Relaxed structures from a DFT study of the Cu vacancy on Al-terminated C2/m CuAl(110)

They can include metastable forms and reference structures, such as a clean host or a free molecule. Learned potentials proposed many of the starting structures, and made any amorphous part.

A slab (Al39Cu32), relaxed in r2SCAN with the first 33 atoms held:
71
Lattice="10.0351 5.7622 0 -8.9345 5.7622 0 0 0 24" pbc="T T F"
Cu -4.288 2.912 6.5
Cu 2.035 2.912 6.5
Cu -0.576 8.674 6.5
Al -2.023 4.422 6.949
Al 4.3 4.422 6.949
Al 1.688 10.184 6.949
Al -2.507 1.618 7.41
Al -5.118 7.38 7.41
Al 1.205 7.38 7.41
Al -5.601 4.576 7.87
Al 0.722 4.576 7.87
Al 7.045 4.576 7.87
Cu -3.337 6.087 8.319
Cu 2.986 6.087 8.319
Cu 9.309 6.087 8.319
Al 1.253 1.687 8.703
Al -1.358 7.449 8.703
Al 4.965 7.449 8.703
Cu -3.384 3.515 8.879
Cu 2.939 3.515 8.879
Cu 0.328 9.277 8.879
Cu -7.628 4.92 9.288
Cu -1.304 4.92 9.288
Cu 5.019 4.92 9.288
Cu -5.548 6.326 9.696
Cu 0.775 6.326 9.696
Cu 7.098 6.326 9.696
Al -1.251 2.392 9.873
Al -3.862 8.154 9.873
Al 2.461 8.154 9.873
Cu -5.595 3.753 10.257
Cu 0.728 3.753 10.257
Cu -1.883 9.516 10.257
Al -3.293 5.252 10.733
Al 0.399 11.032 10.714
Al 3 5.243 10.752
Al 2.544 2.464 11.18
Al -0.083 8.212 11.188
Al 6.23 8.2 11.17
Al -0.563 5.442 11.675
Al -6.905 5.455 11.666
Al 5.738 5.451 11.7
Cu -4.612 6.891 12.078
Cu 1.684 6.891 12.088
Cu 8.013 6.9 12.109
Al 0.005 2.504 12.279
Al -2.608 8.301 12.375
Al 3.722 8.268 12.377
Cu -4.648 4.37 12.601
Cu -0.933 10.132 12.597
Cu 1.642 4.311 12.719
Cu 1.108 11.492 13.146
Cu -2.597 5.729 13.202
Cu 3.699 5.727 13.203
Cu 1.971 1.47 13.493
Al -2.528 3.143 13.581
Cu -0.617 7.186 13.616
Cu 5.693 7.185 13.629
Al 1.212 8.934 13.636
Al 3.78 3.196 13.654
Cu -6.811 4.494 13.989
Cu 5.822 4.492 14.028
Al -0.488 4.575 14.306
Al 1.525 6.111 14.529
Al 7.774 6.085 14.538
Al -4.993 6.157 14.535
Al -0.157 1.903 14.874
Al -2.971 7.668 14.97
Al 3.451 7.662 15.014
Al -4.72 3.581 15.067
Al -1.027 9.281 15.069

A slab (Al39Cu32), relaxed in r2SCAN with the first 33 atoms held:
71
Lattice="10.0351 5.7622 0 -8.9345 5.7622 0 0 0 24" pbc="T T F"
Cu -4.288 2.912 6.5
Cu 2.035 2.912 6.5
Cu -0.576 8.674 6.5
Al -2.023 4.422 6.949
Al 4.3 4.422 6.949
Al 1.688 10.184 6.949
Al -2.507 1.618 7.41
Al -5.118 7.38 7.41
Al 1.205 7.38 7.41
Al -5.601 4.576 7.87
Al 0.722 4.576 7.87
Al 7.045 4.576 7.87
Cu -3.337 6.087 8.319
Cu 2.986 6.087 8.319
Cu 9.309 6.087 8.319
Al 1.253 1.687 8.703
Al -1.358 7.449 8.703
Al 4.965 7.449 8.703
Cu -3.384 3.515 8.879
Cu 2.939 3.515 8.879
Cu 0.328 9.277 8.879
Cu -7.628 4.92 9.288
Cu -1.304 4.92 9.288
Cu 5.019 4.92 9.288
Cu -5.548 6.326 9.696
Cu 0.775 6.326 9.696
Cu 7.098 6.326 9.696
Al -1.251 2.392 9.873
Al -3.862 8.154 9.873
Al 2.461 8.154 9.873
Cu -5.595 3.753 10.257
Cu 0.728 3.753 10.257
Cu -1.883 9.516 10.257
Al -3.32 5.284 10.736
Al 3.01 5.271 10.717
Al 0.411 11.024 10.733
Al 2.526 2.437 11.208
Al -3.773 2.452 11.158
Al -0.071 8.23 11.184
Al -6.896 5.421 11.672
Al 5.735 5.448 11.659
Al -0.586 5.469 11.686
Cu 1.679 6.906 12.107
Cu 8.031 6.896 12.09
Cu -4.668 6.884 12.203
Al 3.704 8.275 12.261
Al 0.006 2.548 12.39
Al -2.596 8.266 12.357
Cu -4.635 4.282 12.615
Cu 1.665 4.393 12.598
Cu -0.939 10.138 12.62
Cu 3.712 5.789 13.148
Cu 0.002 0.038 13.198
Cu -2.606 5.726 13.181
Cu 5.698 7.221 13.476
Al -2.565 3.219 13.633
Al 3.764 3.252 13.594
Cu -0.616 7.204 13.612
Al 1.214 8.97 13.673
Al 2.026 1.196 14.02
Cu -6.761 4.447 14.019
Cu -0.498 4.502 14.015
Cu 5.806 4.503 13.984
Al 1.47 6.145 14.539
Al 7.659 6.123 14.551
Al -4.684 5.635 14.662
Al 3.551 7.801 14.827
Al -3.05 7.609 14.931
Al -0.473 2.014 15.024
Al 1.555 3.597 15.126
Al -1.107 9.262 15.055

A slab (Al39Cu32), relaxed in r2SCAN with the first 33 atoms held:
71
Lattice="10.0351 5.7622 0 -8.9345 5.7622 0 0 0 24" pbc="T T F"
Cu -4.288 2.912 6.5
Cu 2.035 2.912 6.5
Cu -0.576 8.674 6.5
Al -2.023 4.422 6.949
Al 4.3 4.422 6.949
Al 1.688 10.184 6.949
Al -2.507 1.618 7.41
Al -5.118 7.38 7.41
Al 1.205 7.38 7.41
Al -5.601 4.576 7.87
Al 0.722 4.576 7.87
Al 7.045 4.576 7.87
Cu -3.337 6.087 8.319
Cu 2.986 6.087 8.319
Cu 9.309 6.087 8.319
Al 1.253 1.687 8.703
Al -1.358 7.449 8.703
Al 4.965 7.449 8.703
Cu -3.384 3.515 8.879
Cu 2.939 3.515 8.879
Cu 0.328 9.277 8.879
Cu -7.628 4.92 9.288
Cu -1.304 4.92 9.288
Cu 5.019 4.92 9.288
Cu -5.548 6.326 9.696
Cu 0.775 6.326 9.696
Cu 7.098 6.326 9.696
Al -1.251 2.392 9.873
Al -3.862 8.154 9.873
Al 2.461 8.154 9.873
Cu -5.595 3.753 10.257
Cu 0.728 3.753 10.257
Cu -1.883 9.516 10.257
Al -3.316 5.241 10.747
Al 2.997 5.252 10.738
Al 0.414 11.027 10.726
Al 2.519 2.443 11.196
Al -3.784 2.453 11.163
Al -0.064 8.227 11.189
Al -0.593 5.472 11.643
Al -6.886 5.444 11.699
Al 5.726 5.441 11.657
Cu -4.616 6.888 12.093
Cu 1.67 6.887 12.132
Cu 8.021 6.894 12.073
Al 3.7 8.266 12.26
Al -0.011 2.534 12.358
Al -2.566 8.256 12.385
Cu -0.942 10.151 12.603
Cu -4.628 4.28 12.695
Cu 1.623 4.37 12.656
Cu -2.601 5.704 13.217
Cu 3.717 5.757 13.154
Cu 10.023 5.764 13.175
Cu 5.691 7.207 13.486
Cu 1.985 1.436 13.598
Al -2.562 3.126 13.641
Al 3.827 3.192 13.579
Cu -0.565 7.168 13.666
Al 1.231 8.965 13.654
Cu -6.794 4.502 14.006
Cu 5.828 4.504 13.986
Al -0.536 4.654 14.251
Al -4.921 5.998 14.526
Al 7.681 6.142 14.547
Al 1.632 6.151 14.619
Al 3.643 7.906 14.847
Al -0.28 1.867 14.985
Al -2.977 7.621 14.988
Al -1.062 9.293 15.048
Al 1.704 3.504 15.179

A slab (Al39Cu32), relaxed in r2SCAN with the first 33 atoms held:
71
Lattice="10.0351 5.7622 0 -8.9345 5.7622 0 0 0 24" pbc="T T F"
Cu -4.288 2.912 6.5
Cu 2.035 2.912 6.5
Cu -0.576 8.674 6.5
Al -2.023 4.422 6.949
Al 4.3 4.422 6.949
Al 1.688 10.184 6.949
Al -2.507 1.618 7.41
Al -5.118 7.38 7.41
Al 1.205 7.38 7.41
Al -5.601 4.576 7.87
Al 0.722 4.576 7.87
Al 7.045 4.576 7.87
Cu -3.337 6.087 8.319
Cu 2.986 6.087 8.319
Cu 9.309 6.087 8.319
Al 1.253 1.687 8.703
Al -1.358 7.449 8.703
Al 4.965 7.449 8.703
Cu -3.384 3.515 8.879
Cu 2.939 3.515 8.879
Cu 0.328 9.277 8.879
Cu -7.628 4.92 9.288
Cu -1.304 4.92 9.288
Cu 5.019 4.92 9.288
Cu -5.548 6.326 9.696
Cu 0.775 6.326 9.696
Cu 7.098 6.326 9.696
Al -1.251 2.392 9.873
Al -3.862 8.154 9.873
Al 2.461 8.154 9.873
Cu -5.595 3.753 10.257
Cu 0.728 3.753 10.257
Cu -1.883 9.516 10.257
Al -3.302 5.26 10.722
Al 0.406 11.035 10.723
Al 2.992 5.233 10.754
Al 2.534 2.445 11.198
Al -0.069 8.222 11.181
Al 6.23 8.204 11.181
Al 5.734 5.438 11.696
Al -6.91 5.451 11.658
Al -0.556 5.464 11.661
Cu -4.62 6.878 12.097
Cu 1.681 6.889 12.096
Cu 8.007 6.897 12.095
Al -0.026 2.532 12.25
Al -2.598 8.294 12.355
Al 3.71 8.281 12.393
Cu -4.639 4.357 12.621
Cu -0.934 10.127 12.589
Cu 1.644 4.285 12.748
Cu -2.581 5.754 13.15
Cu 3.687 5.726 13.189
Cu 1.097 11.492 13.187
Al 3.847 3.223 13.578
Cu -0.618 7.206 13.614
Cu 5.669 7.167 13.599
Al 1.23 8.937 13.64
Al -2.583 3.154 13.664
Al 1.859 1.418 13.876
Cu -6.79 4.539 13.996
Cu 5.85 4.509 14.029
Al -0.527 4.603 14.279
Cu -0.535 2.079 14.528
Al 1.492 6.1 14.539
Al 7.777 6.11 14.538
Al -4.806 6.034 14.599
Al 3.434 7.59 15.026
Al -2.922 7.701 14.963
Al -4.771 3.488 15.144
Al -0.989 9.324 15.075

A slab (Al39Cu32), relaxed in r2SCAN with the first 33 atoms held:
71
Lattice="10.0351 5.7622 0 -8.9345 5.7622 0 0 0 24" pbc="T T F"
Cu -4.288 2.912 6.5
Cu 2.035 2.912 6.5
Cu -0.576 8.674 6.5
Al -2.023 4.422 6.949
Al 4.3 4.422 6.949
Al 1.688 10.184 6.949
Al -2.507 1.618 7.41
Al -5.118 7.38 7.41
Al 1.205 7.38 7.41
Al -5.601 4.576 7.87
Al 0.722 4.576 7.87
Al 7.045 4.576 7.87
Cu -3.337 6.087 8.319
Cu 2.986 6.087 8.319
Cu 9.309 6.087 8.319
Al 1.253 1.687 8.703
Al -1.358 7.449 8.703
Al 4.965 7.449 8.703
Cu -3.384 3.515 8.879
Cu 2.939 3.515 8.879
Cu 0.328 9.277 8.879
Cu -7.628 4.92 9.288
Cu -1.304 4.92 9.288
Cu 5.019 4.92 9.288
Cu -5.548 6.326 9.696
Cu 0.775 6.326 9.696
Cu 7.098 6.326 9.696
Al -1.251 2.392 9.873
Al -3.862 8.154 9.873
Al 2.461 8.154 9.873
Cu -5.595 3.753 10.257
Cu 0.728 3.753 10.257
Cu -1.883 9.516 10.257
Al 3.006 5.234 10.745
Al -3.31 5.26 10.718
Al 0.4 11.011 10.748
Al 2.525 2.454 11.182
Al -0.047 8.232 11.174
Al 6.224 8.192 11.184
Al -0.598 5.476 11.612
Al 5.75 5.432 11.701
Al -6.901 5.452 11.697
Cu -4.631 6.903 12.102
Cu 1.694 6.88 12.089
Cu 8.015 6.882 12.088
Al -2.586 8.26 12.263
Al 0.009 2.482 12.353
Al 3.716 8.295 12.384
Cu -4.641 4.375 12.599
Cu 1.592 4.364 12.66
Cu -0.903 10.044 12.703
Cu -2.598 5.745 13.157
Cu 3.684 5.758 13.171
Cu 1.103 11.483 13.206
Cu -0.598 7.203 13.528
Cu 1.997 1.452 13.598
Al -2.556 3.106 13.591
Al 3.834 3.212 13.607
Cu 5.684 7.14 13.647
Al 1.211 8.955 13.648
Cu -6.799 4.514 14.031
Cu 5.859 4.471 14.004
Al -0.588 4.654 14.22
Al 7.751 5.978 14.531
Al -4.851 6.136 14.538
Al 1.469 6.17 14.589
Al -2.806 7.839 14.831
Al -0.308 1.821 14.99
Al 3.44 7.687 15.004
Al -4.705 3.567 15.08
Al 1.642 3.502 15.157

A slab (Al39Cu32), relaxed in r2SCAN with the first 33 atoms held:
71
Lattice="10.0351 5.7622 0 -8.9345 5.7622 0 0 0 24" pbc="T T F"
Cu -4.288 2.912 6.5
Cu 2.035 2.912 6.5
Cu -0.576 8.674 6.5
Al -2.023 4.422 6.949
Al 4.3 4.422 6.949
Al 1.688 10.184 6.949
Al -2.507 1.618 7.41
Al -5.118 7.38 7.41
Al 1.205 7.38 7.41
Al -5.601 4.576 7.87
Al 0.722 4.576 7.87
Al 7.045 4.576 7.87
Cu -3.337 6.087 8.319
Cu 2.986 6.087 8.319
Cu 9.309 6.087 8.319
Al 1.253 1.687 8.703
Al -1.358 7.449 8.703
Al 4.965 7.449 8.703
Cu -3.384 3.515 8.879
Cu 2.939 3.515 8.879
Cu 0.328 9.277 8.879
Cu -7.628 4.92 9.288
Cu -1.304 4.92 9.288
Cu 5.019 4.92 9.288
Cu -5.548 6.326 9.696
Cu 0.775 6.326 9.696
Cu 7.098 6.326 9.696
Al -1.251 2.392 9.873
Al -3.862 8.154 9.873
Al 2.461 8.154 9.873
Cu -5.595 3.753 10.257
Cu 0.728 3.753 10.257
Cu -1.883 9.516 10.257
Al 3.002 5.244 10.745
Al -3.304 5.264 10.72
Al 0.406 11.044 10.72
Al 2.528 2.439 11.184
Al -0.065 8.225 11.188
Al 6.236 8.205 11.175
Al -6.915 5.434 11.651
Al 5.742 5.436 11.692
Al -0.556 5.463 11.686
Cu -4.632 6.886 12.1
Cu 1.697 6.901 12.093
Cu 8.008 6.904 12.116
Al -0.047 2.554 12.307
Al -2.593 8.298 12.351
Al 3.718 8.281 12.392
Cu -4.656 4.36 12.597
Cu -0.921 10.14 12.597
Cu 1.694 4.276 12.69
Cu -2.609 5.794 13.124
Cu 0.01 0.029 13.159
Cu 3.699 5.74 13.177
Al 3.865 3.249 13.555
Al -2.558 3.252 13.612
Cu -0.615 7.195 13.605
Cu 5.711 7.175 13.579
Al 1.221 8.963 13.62
Al 1.941 1.398 13.858
Cu -6.792 4.535 13.998
Cu -0.511 4.508 13.986
Cu 5.864 4.513 14.035
Al 1.394 5.957 14.51
Al 7.783 6.113 14.548
Al -4.755 5.957 14.618
Al -0.398 2.192 14.97
Al 3.336 7.543 14.99
Al -2.919 7.684 14.953
Al -4.796 3.402 15.107
Al -0.985 9.302 15.07

A slab (Al39Cu32), relaxed in r2SCAN with the first 33 atoms held:
71
Lattice="10.0351 5.7622 0 -8.9345 5.7622 0 0 0 24" pbc="T T F"
Cu -4.288 2.912 6.5
Cu 2.035 2.912 6.5
Cu -0.576 8.674 6.5
Al -2.023 4.422 6.949
Al 4.3 4.422 6.949
Al 1.688 10.184 6.949
Al -2.507 1.618 7.41
Al -5.118 7.38 7.41
Al 1.205 7.38 7.41
Al -5.601 4.576 7.87
Al 0.722 4.576 7.87
Al 7.045 4.576 7.87
Cu -3.337 6.087 8.319
Cu 2.986 6.087 8.319
Cu 9.309 6.087 8.319
Al 1.253 1.687 8.703
Al -1.358 7.449 8.703
Al 4.965 7.449 8.703
Cu -3.384 3.515 8.879
Cu 2.939 3.515 8.879
Cu 0.328 9.277 8.879
Cu -7.628 4.92 9.288
Cu -1.304 4.92 9.288
Cu 5.019 4.92 9.288
Cu -5.548 6.326 9.696
Cu 0.775 6.326 9.696
Cu 7.098 6.326 9.696
Al -1.251 2.392 9.873
Al -3.862 8.154 9.873
Al 2.461 8.154 9.873
Cu -5.595 3.753 10.257
Cu 0.728 3.753 10.257
Cu -1.883 9.516 10.257
Al 3.015 5.248 10.738
Al -3.312 5.262 10.723
Al 0.411 11.028 10.712
Al 2.502 2.446 11.188
Al -0.073 8.216 11.179
Al 6.237 8.206 11.165
Al -0.579 5.472 11.637
Al -6.905 5.409 11.674
Al 5.751 5.462 11.698
Cu -4.643 6.901 12.095
Cu 1.69 6.896 12.087
Cu 8.051 6.931 12.072
Al -2.599 8.294 12.347
Al 3.728 8.261 12.368
Al -0.011 2.5 12.558
Cu -4.632 4.352 12.612
Cu 1.596 4.374 12.603
Cu -0.943 10.123 12.555
Cu -2.604 5.802 13.139
Cu 1.105 11.478 13.147
Cu 3.702 5.725 13.175
Cu 2.047 1.361 13.511
Al -2.557 3.152 13.561
Al 3.763 3.2 13.645
Cu -0.583 7.198 13.642
Cu 5.677 7.184 13.639
Al 1.23 8.947 13.609
Cu -6.793 4.483 14.007
Cu 5.816 4.464 13.992
Al -0.652 4.729 14.305
Al 7.767 6.089 14.399
Al 1.545 6.031 14.544
Al -4.891 6.085 14.556
Al 1.344 3.195 14.965
Al -2.946 7.714 14.953
Al 3.423 7.657 14.998
Al -4.716 3.526 15.112
Al -0.992 9.354 15.056

A slab (Al39Cu32), relaxed in r2SCAN with the first 33 atoms held:
71
Lattice="10.0351 5.7622 0 -8.9345 5.7622 0 0 0 24" pbc="T T F"
Cu -4.288 2.912 6.5
Cu 2.035 2.912 6.5
Cu -0.576 8.674 6.5
Al -2.023 4.422 6.949
Al 4.3 4.422 6.949
Al 1.688 10.184 6.949
Al -2.507 1.618 7.41
Al -5.118 7.38 7.41
Al 1.205 7.38 7.41
Al -5.601 4.576 7.87
Al 0.722 4.576 7.87
Al 7.045 4.576 7.87
Cu -3.337 6.087 8.319
Cu 2.986 6.087 8.319
Cu 9.309 6.087 8.319
Al 1.253 1.687 8.703
Al -1.358 7.449 8.703
Al 4.965 7.449 8.703
Cu -3.384 3.515 8.879
Cu 2.939 3.515 8.879
Cu 0.328 9.277 8.879
Cu -7.628 4.92 9.288
Cu -1.304 4.92 9.288
Cu 5.019 4.92 9.288
Cu -5.548 6.326 9.696
Cu 0.775 6.326 9.696
Cu 7.098 6.326 9.696
Al -1.251 2.392 9.873
Al -3.862 8.154 9.873
Al 2.461 8.154 9.873
Cu -5.595 3.753 10.257
Cu 0.728 3.753 10.257
Cu -1.883 9.516 10.257
Al -3.338 5.287 10.729
Al 3.044 5.296 10.711
Al 0.414 11.028 10.709
Al -3.79 2.448 11.171
Al 2.512 2.451 11.212
Al -0.073 8.229 11.17
Al -0.606 5.507 11.627
Al -6.89 5.399 11.67
Al 5.762 5.458 11.7
Cu 1.682 6.925 12.092
Cu 8.07 6.934 12.068
Cu -4.711 6.887 12.212
Al -2.63 8.299 12.335
Al 3.726 8.267 12.368
Cu 1.593 4.462 12.477
Al -0.013 2.542 12.613
Cu -4.625 4.323 12.634
Cu -0.939 10.108 12.564
Cu -2.601 5.827 13.115
Cu 1.118 11.476 13.129
Cu 3.7 5.749 13.16
Al -2.558 3.17 13.575
Cu -0.595 7.238 13.611
Cu 5.692 7.181 13.606
Al 1.239 8.951 13.637
Al 3.71 3.254 13.664
Al 1.959 1.203 14.01
Cu -6.748 4.461 14.047
Cu 5.805 4.465 13.993
Al -0.662 4.755 14.298
Al 7.779 6.087 14.392
Al 1.527 6.04 14.536
Cu 1.4 3.477 14.651
Al -4.675 5.855 14.711
Al -2.972 7.736 14.938
Al 3.408 7.642 14.996
Al -1.006 9.357 15.071
Al -4.649 3.359 15.245

A slab (Al39Cu32), relaxed in r2SCAN with the first 33 atoms held:
71
Lattice="10.0351 5.7622 0 -8.9345 5.7622 0 0 0 24" pbc="T T F"
Cu -4.288 2.912 6.5
Cu 2.035 2.912 6.5
Cu -0.576 8.674 6.5
Al -2.023 4.422 6.949
Al 4.3 4.422 6.949
Al 1.688 10.184 6.949
Al -2.507 1.618 7.41
Al -5.118 7.38 7.41
Al 1.205 7.38 7.41
Al -5.601 4.576 7.87
Al 0.722 4.576 7.87
Al 7.045 4.576 7.87
Cu -3.337 6.087 8.319
Cu 2.986 6.087 8.319
Cu 9.309 6.087 8.319
Al 1.253 1.687 8.703
Al -1.358 7.449 8.703
Al 4.965 7.449 8.703
Cu -3.384 3.515 8.879
Cu 2.939 3.515 8.879
Cu 0.328 9.277 8.879
Cu -7.628 4.92 9.288
Cu -1.304 4.92 9.288
Cu 5.019 4.92 9.288
Cu -5.548 6.326 9.696
Cu 0.775 6.326 9.696
Cu 7.098 6.326 9.696
Al -1.251 2.392 9.873
Al -3.862 8.154 9.873
Al 2.461 8.154 9.873
Cu -5.595 3.753 10.257
Cu 0.728 3.753 10.257
Cu -1.883 9.516 10.257
Al -3.296 5.256 10.72
Al 3.014 5.277 10.714
Al 0.421 11.036 10.741
Al -3.795 2.451 11.186
Al 2.552 2.458 11.155
Al -0.073 8.21 11.178
Al -0.585 5.426 11.688
Al 5.743 5.453 11.68
Al -6.898 5.55 11.762
Cu -4.589 6.926 12.041
Cu 1.674 6.873 12.103
Cu 8.017 6.906 12.112
Al 3.706 8.273 12.328
Al 0.113 2.4 12.384
Al -2.571 8.267 12.355
Cu 1.676 4.336 12.578
Cu -4.695 4.399 12.571
Cu -0.951 10.122 12.582
Cu 3.708 5.762 13.141
Cu -2.634 5.712 13.156
Cu 1.097 11.496 13.203
Al 3.786 3.198 13.507
Al -2.535 3.196 13.615
Cu -0.64 7.114 13.618
Cu 5.678 7.192 13.591
Al 1.132 8.92 13.634
Cu -0.475 4.426 14.008
Cu 5.792 4.47 13.987
Cu 3.15 10.143 14.005
Al -5.323 6.241 14.349
Al 1.419 5.996 14.539
Al 7.689 6.01 14.523
Al -3.125 7.543 14.897
Al 3.385 7.629 14.918
Al -0.462 1.878 14.971
Al 1.592 3.312 14.951
Al -4.774 3.625 14.998
Al -1.16 9.168 15.031

A slab (Al39Cu32), relaxed in r2SCAN with the first 33 atoms held:
71
Lattice="10.0351 5.7622 0 -8.9345 5.7622 0 0 0 24" pbc="T T F"
Cu -4.288 2.912 6.5
Cu 2.035 2.912 6.5
Cu -0.576 8.674 6.5
Al -2.023 4.422 6.949
Al 4.3 4.422 6.949
Al 1.688 10.184 6.949
Al -2.507 1.618 7.41
Al -5.118 7.38 7.41
Al 1.205 7.38 7.41
Al -5.601 4.576 7.87
Al 0.722 4.576 7.87
Al 7.045 4.576 7.87
Cu -3.337 6.087 8.319
Cu 2.986 6.087 8.319
Cu 9.309 6.087 8.319
Al 1.253 1.687 8.703
Al -1.358 7.449 8.703
Al 4.965 7.449 8.703
Cu -3.384 3.515 8.879
Cu 2.939 3.515 8.879
Cu 0.328 9.277 8.879
Cu -7.628 4.92 9.288
Cu -1.304 4.92 9.288
Cu 5.019 4.92 9.288
Cu -5.548 6.326 9.696
Cu 0.775 6.326 9.696
Cu 7.098 6.326 9.696
Al -1.251 2.392 9.873
Al -3.862 8.154 9.873
Al 2.461 8.154 9.873
Cu -5.595 3.753 10.257
Cu 0.728 3.753 10.257
Cu -1.883 9.516 10.257
Al -3.317 5.285 10.721
Al 3.041 5.306 10.703
Al 0.413 11.037 10.73
Al 2.539 2.449 11.185
Al -0.078 8.214 11.155
Al 6.251 8.2 11.174
Al -6.904 5.422 11.674
Al 5.765 5.43 11.685
Al -0.56 5.41 11.792
Cu 1.68 6.915 12.094
Cu 8.039 6.901 12.113
Cu -4.698 6.886 12.169
Al -2.657 8.316 12.33
Al 0.016 2.552 12.415
Al 3.721 8.279 12.364
Cu 1.695 4.407 12.511
Cu -4.628 4.327 12.6
Cu -0.921 10.085 12.607
Cu -2.618 5.842 13.075
Cu 3.728 5.767 13.125
Cu -8.918 5.753 13.168
Cu 5.746 7.181 13.509
Cu -0.631 7.305 13.513
Al -2.41 3.337 13.556
Al 3.72 3.26 13.639
Al 1.232 8.967 13.623
Cu -6.746 4.461 14.046
Cu 5.812 4.461 14.019
Al 1.957 1.221 14.051
Al 1.312 5.938 14.462
Al 7.736 6.05 14.522
Cu 1.342 3.484 14.697
Al -4.666 5.818 14.666
Al 3.333 7.538 14.942
Al -2.965 7.681 14.917
Al -0.495 2.021 15.069
Al -4.676 3.283 15.107
Al -1.014 9.27 15.093

A slab (Al39Cu32), relaxed in r2SCAN with the first 33 atoms held:
71
Lattice="10.0351 5.7622 0 -8.9345 5.7622 0 0 0 24" pbc="T T F"
Cu -4.288 2.912 6.5
Cu 2.035 2.912 6.5
Cu -0.576 8.674 6.5
Al -2.023 4.422 6.949
Al 4.3 4.422 6.949
Al 1.688 10.184 6.949
Al -2.507 1.618 7.41
Al -5.118 7.38 7.41
Al 1.205 7.38 7.41
Al -5.601 4.576 7.87
Al 0.722 4.576 7.87
Al 7.045 4.576 7.87
Cu -3.337 6.087 8.319
Cu 2.986 6.087 8.319
Cu 9.309 6.087 8.319
Al 1.253 1.687 8.703
Al -1.358 7.449 8.703
Al 4.965 7.449 8.703
Cu -3.384 3.515 8.879
Cu 2.939 3.515 8.879
Cu 0.328 9.277 8.879
Cu -7.628 4.92 9.288
Cu -1.304 4.92 9.288
Cu 5.019 4.92 9.288
Cu -5.548 6.326 9.696
Cu 0.775 6.326 9.696
Cu 7.098 6.326 9.696
Al -1.251 2.392 9.873
Al -3.862 8.154 9.873
Al 2.461 8.154 9.873
Cu -5.595 3.753 10.257
Cu 0.728 3.753 10.257
Cu -1.883 9.516 10.257
Al -3.318 5.264 10.734
Al 2.987 5.257 10.726
Al 0.418 11.025 10.73
Al -3.778 2.453 11.173
Al 2.525 2.452 11.226
Al -0.063 8.235 11.193
Al -0.595 5.495 11.636
Al 5.724 5.436 11.652
Al -6.885 5.453 11.7
Cu -4.643 6.885 12.147
Cu 1.671 6.899 12.127
Cu 8.031 6.893 12.067
Al 0.003 2.528 12.345
Al 3.704 8.266 12.266
Al -2.583 8.258 12.361
Cu -4.626 4.282 12.649
Cu 1.606 4.395 12.644
Cu -0.961 10.152 12.598
Cu 3.702 5.753 13.145
Cu -2.604 5.704 13.202
Cu 10.013 5.752 13.189
Cu 5.689 7.16 13.482
Al 3.735 3.198 13.64
Al -2.603 3.107 13.693
Cu -0.588 7.189 13.671
Al 1.233 8.958 13.672
Cu -6.76 4.465 14.023
Cu 5.802 4.495 13.977
Al 1.848 1.189 14.187
Al -0.579 4.677 14.251
Al 7.757 6.171 14.545
Al -4.753 5.789 14.609
Al 1.603 6.167 14.607
Cu -0.473 2.158 14.698
Al 3.643 7.85 14.846
Al -3.017 7.662 14.953
Al -1.075 9.327 15.049
Al 1.551 3.57 15.248

A slab (Al52Cu44), relaxed in r2SCAN with the first 44 atoms held:
96
Lattice="12.6464 0 0 -5.2226 11.5244 0 0 0 24" pbc="T T F"
Cu 2.035 2.912 6.5
Cu 8.359 2.912 6.5
Cu -0.576 8.674 6.5
Cu 5.747 8.674 6.5
Al 4.3 4.422 6.949
Al 10.623 4.422 6.949
Al 1.688 10.184 6.949
Al 8.012 10.184 6.949
Al 3.817 1.618 7.41
Al 10.14 1.618 7.41
Al 1.205 7.38 7.41
Al 7.528 7.38 7.41
Al 0.722 4.576 7.87
Al 7.045 4.576 7.87
Al -1.889 10.338 7.87
Al 4.434 10.338 7.87
Cu 5.598 0.325 8.319
Cu 11.921 0.325 8.319
Cu 2.986 6.087 8.319
Cu 9.31 6.087 8.319
Al 1.253 1.687 8.703
Al 7.577 1.687 8.703
Al -1.358 7.449 8.703
Al 4.965 7.449 8.703
Cu 2.939 3.515 8.879
Cu 9.262 3.515 8.879
Cu 0.328 9.277 8.879
Cu 6.651 9.277 8.879
Cu -1.304 4.92 9.288
Cu 5.019 4.92 9.288
Cu -3.916 10.682 9.288
Cu 2.408 10.682 9.288
Cu 3.387 0.563 9.696
Cu 9.71 0.563 9.696
Cu 0.775 6.326 9.696
Cu 7.098 6.326 9.696
Al 5.072 2.392 9.873
Al 11.396 2.392 9.873
Al 2.461 8.154 9.873
Al 8.784 8.154 9.873
Cu 0.728 3.753 10.257
Cu 7.051 3.753 10.257
Cu -1.883 9.516 10.257
Cu 4.44 9.516 10.257
Al 3.021 5.263 10.726
Al 9.344 5.263 10.726
Al 0.41 11.025 10.726
Al 6.733 11.025 10.726
Al 2.534 2.447 11.173
Al 8.857 2.447 11.173
Al -0.078 8.209 11.173
Al 6.246 8.209 11.173
Al -0.572 5.444 11.691
Al 5.751 5.444 11.691
Al -3.183 11.207 11.691
Al 3.14 11.207 11.691
Cu 4.307 1.137 12.085
Cu 10.63 1.137 12.085
Cu 1.695 6.899 12.085
Cu 8.019 6.899 12.085
Al -0.001 2.53 12.351
Al 6.323 2.53 12.351
Al -2.612 8.292 12.351
Al 3.711 8.292 12.351
Cu 1.682 4.349 12.597
Cu 8.005 4.349 12.597
Cu -0.929 10.111 12.597
Cu 5.394 10.111 12.597
Cu 3.709 5.749 13.159
Cu 10.032 5.749 13.159
Cu 1.098 11.511 13.159
Cu 7.421 11.511 13.159
Cu 1.97 1.44 13.583
Cu 8.293 1.44 13.583
Al 3.811 3.186 13.613
Al 10.135 3.186 13.613
Cu -0.641 7.202 13.583
Cu 5.682 7.202 13.583
Al 1.2 8.949 13.613
Al 7.523 8.949 13.613
Cu -0.495 4.481 14.014
Cu 5.828 4.481 14.014
Cu -3.106 10.243 14.014
Cu 3.217 10.243 14.014
Al 4.003 0.314 14.509
Al 10.326 0.314 14.509
Al 1.392 6.076 14.509
Al 7.715 6.076 14.509
Al -0.341 1.874 14.951
Al 5.982 1.874 14.951
Al -2.953 7.636 14.951
Al 3.37 7.636 14.951
Al 1.578 3.506 15.071
Al 7.901 3.506 15.071
Al -1.033 9.268 15.071
Al 5.29 9.268 15.071
